Relaxed crystal structures

CaAl2Ge2 (P-3m1), relaxed in PBEsol:
{"group": "P-3m1", "cell": {"a": 4.164, "c": 7.039}, "sites": [["Ca", "1a", 0, 0, 0], ["Al", "2d", "1/3", "2/3", 0.3704], ["Ge", "2d", "1/3", "2/3", 0.7432]]}
